Relaxed surfaces of KTe2Sc5As4 (P-3m1)

Miller indices refer to the conventional cell with roughly a = 3.9 Å, c = 21.2 Å. A slab's termination, or an adsorbate's site, needn't be the most stable one. Unless it was free, the lattice is the bulk crystal's, which may come from another functional.

A (01-14) slab (16 As, 4 K, 20 Sc and 8 Te atoms), relaxed in r2SCAN with the first 24 atoms held:
48
Lattice="3.9719 0 0 0 25.1003 0 0 0 25.0765" pbc="T T F"
Te 0 4.644 10.663
Sc 1.986 6.745 10.657
As 0 8.656 10.775
Sc 1.986 10.59 10.879
As 0 12.51 10.991
K 1.986 1.886 11.1
Sc 1.986 14.436 11.1
As 0 16.361 11.209
Sc 1.986 18.282 11.321
As 0 20.215 11.425
Sc 1.986 22.127 11.543
Te 0 24.227 11.537
Te 1.986 6.53 13.54
Sc 0 8.63 13.534
As 1.986 10.542 13.652
Sc 0 12.475 13.756
As 1.986 14.396 13.868
K 0 3.771 13.977
Sc 0 16.321 13.977
As 1.986 18.247 14.086
Sc 0 20.167 14.198
As 1.986 22.1 14.302
Te 1.986 1.012 14.414
Sc 0 24.012 14.42
Te 1.986 2.871 7.37
K 0 25.052 7.737
Sc 0 4.893 7.863
As 1.986 6.862 7.877
Sc 0 8.774 8.144
As 1.986 10.71 8.086
As 1.986 14.531 8.297
Sc 0 12.612 8.365
As 1.986 18.31 8.514
Te 1.986 22.213 8.471
Sc 0 16.407 8.585
Sc 0 20.146 8.772
Sc 1.986 10.611 16.304
Sc 1.986 14.349 16.491
Te 0 8.544 16.605
As 0 12.446 16.562
Sc 1.986 18.145 16.711
As 0 16.226 16.78
Sc 1.986 21.983 16.932
As 0 20.046 16.991
Sc 1.986 0.763 17.214
As 0 23.895 17.199
K 1.986 5.705 17.34
Te 0 2.786 17.706

A (01-13) slab (16 As, 4 K, 20 Sc and 8 Te atoms), relaxed in r2SCAN with the first 17 atoms held:
48
Lattice="3.9719 0 0 -1.9859 23.3924 0 0 0 28.0969" pbc="T T F"
Sc 1.986 10.183 11.812
As 0 12.075 12.16
Sc 1.986 13.972 12.505
As 0 15.87 12.85
Sc 1.986 17.762 13.197
As 0 19.668 13.538
Sc 1.986 21.55 13.89
K 0 3.035 14.048
Te 1.986 5.826 13.954
Te 1.986 0.243 14.143
Sc 0 7.911 14.207
As 1.986 9.794 14.559
Sc 0 11.7 14.899
As 1.986 13.592 15.247
Sc 0 15.49 15.592
As 1.986 17.387 15.937
Sc 0 19.279 16.284
Te 1.986 3.08 7.212
K 0 0.415 7.357
Sc 0 4.975 8.117
As 1.986 6.876 8.388
Sc 0 8.729 8.928
As 1.986 10.644 9.06
Sc 0 12.493 9.574
As 1.986 14.407 9.722
Sc 0 16.213 10.255
As 1.986 18.123 10.397
Te 1.986 21.986 10.56
K 1.986 1.441 10.768
Te 0 4.251 10.83
Sc 0 19.884 10.876
Sc 1.986 6.372 11.13
As 0 8.268 11.527
As 1.986 21.199 16.537
Sc 0 23.117 17.037
Te 0 7.432 17.234
Sc 1.986 9.516 17.198
Te 0 1.822 17.397
As 0 11.312 17.674
Sc 1.986 13.197 17.841
K 1.986 4.655 18.427
As 0 15.016 18.352
Sc 1.986 16.912 18.518
As 0 18.736 19
Sc 1.986 20.642 19.142
As 0 22.404 19.683
Sc 0 0.915 20.13
Te 1.986 2.567 21.258

A (01-17) slab (20 As, 5 K, 25 Sc and 10 Te atoms), relaxed in r2SCAN with the first 27 atoms held:
60
Lattice="3.9719 0 0 -1.9859 31.9448 0 0 0 29.051" pbc="T T F"
Te 1.986 26.705 12.229
Sc 0 6.898 12.265
Te 0 19.036 12.301
As 1.986 5.015 12.68
Sc 1.986 17.015 12.874
Sc 0 3.135 13.091
As 0 15.143 13.277
K 0 24.167 13.395
As 1.986 1.246 13.514
Sc 1.986 13.253 13.699
Sc 1.986 31.318 13.917
As 0 11.374 14.11
Sc 1.986 9.491 14.526
Te 0 29.298 14.49
Te 1.986 21.629 14.561
As 0 7.607 14.941
Sc 0 19.608 15.134
Sc 1.986 5.728 15.352
As 1.986 17.736 15.537
K 1.986 26.76 15.656
As 0 3.839 15.774
Sc 0 15.846 15.96
Sc 1.986 1.966 16.177
As 1.986 13.967 16.371
Sc 0 12.083 16.786
Te 0 24.222 16.822
Te 1.986 31.89 16.75
K 0 16.73 7.364
Te 0 13.523 7.594
Sc 1.986 11.675 8.525
As 0 9.868 8.764
Sc 1.986 8.079 9.363
As 0 6.205 9.547
Te 1.986 16.445 9.986
Sc 1.986 4.381 10.138
As 0 2.467 10.363
Sc 0 14.375 10.535
Sc 1.986 0.631 10.955
As 1.986 12.553 11.033
K 1.986 21.296 11.196
As 1.986 30.634 11.193
Sc 0 10.642 11.47
Sc 0 28.786 11.79
As 1.986 8.789 11.905
As 1.986 10.204 17.137
Sc 1.986 22.179 17.271
Sc 0 8.331 17.59
As 0 20.305 17.828
As 1.986 6.455 17.99
Sc 1.986 18.358 18.095
Sc 0 4.594 18.542
As 0 16.526 18.672
Sc 1.986 14.595 18.919
Te 1.986 2.618 19.065
K 0 31.34 19.332
As 0 12.787 19.49
Sc 1.986 10.879 19.694
As 0 9.117 20.271
Sc 1.986 7.243 20.539
Te 0 5.386 21.371

A (01-12) slab (16 As, 4 K, 20 Sc and 8 Te atoms), relaxed in r2SCAN with the first 28 atoms held:
48
Lattice="3.9719 0 0 0 22.0918 0 0 0 31.3106" pbc="T T F"
Sc 0 15.773 11.967
As 0 7.693 12.202
As 1.986 17.612 12.571
Sc 1.986 9.533 12.806
Sc 0 19.427 13.183
As 0 11.357 13.414
Te 1.986 21.457 13.725
K 0 2.142 14.021
Sc 1.986 13.188 14.021
Te 1.986 4.92 14.317
As 0 15.019 14.628
Sc 0 6.949 14.859
Sc 1.986 16.844 15.236
As 1.986 8.764 15.471
As 0 18.683 15.84
Sc 0 10.604 16.074
Sc 1.986 20.498 16.452
As 1.986 12.429 16.683
Te 0 0.436 16.993
K 1.986 3.213 17.29
Sc 0 14.259 17.29
Te 0 5.991 17.586
As 1.986 16.09 17.896
Sc 1.986 8.02 18.128
Sc 0 17.915 18.505
As 0 9.835 18.739
As 1.986 19.755 19.109
Sc 1.986 11.675 19.343
Te 1.986 3.823 6.754
Sc 0 5.206 8.209
As 1.986 6.974 8.964
K 1.986 1.647 9.235
Sc 0 8.637 9.733
As 1.986 10.487 10.174
Te 0 3.865 10.809
Sc 0 12.185 10.919
As 1.986 14.061 11.298
Sc 1.986 5.898 11.509
Sc 0 21.549 19.801
As 0 13.386 20.012
Sc 1.986 15.262 20.392
Te 1.986 1.491 20.502
As 0 16.961 21.136
Sc 1.986 18.811 21.578
K 0 3.709 22.075
As 0 20.474 22.347
Sc 1.986 0.15 23.102
Te 0 1.533 24.556
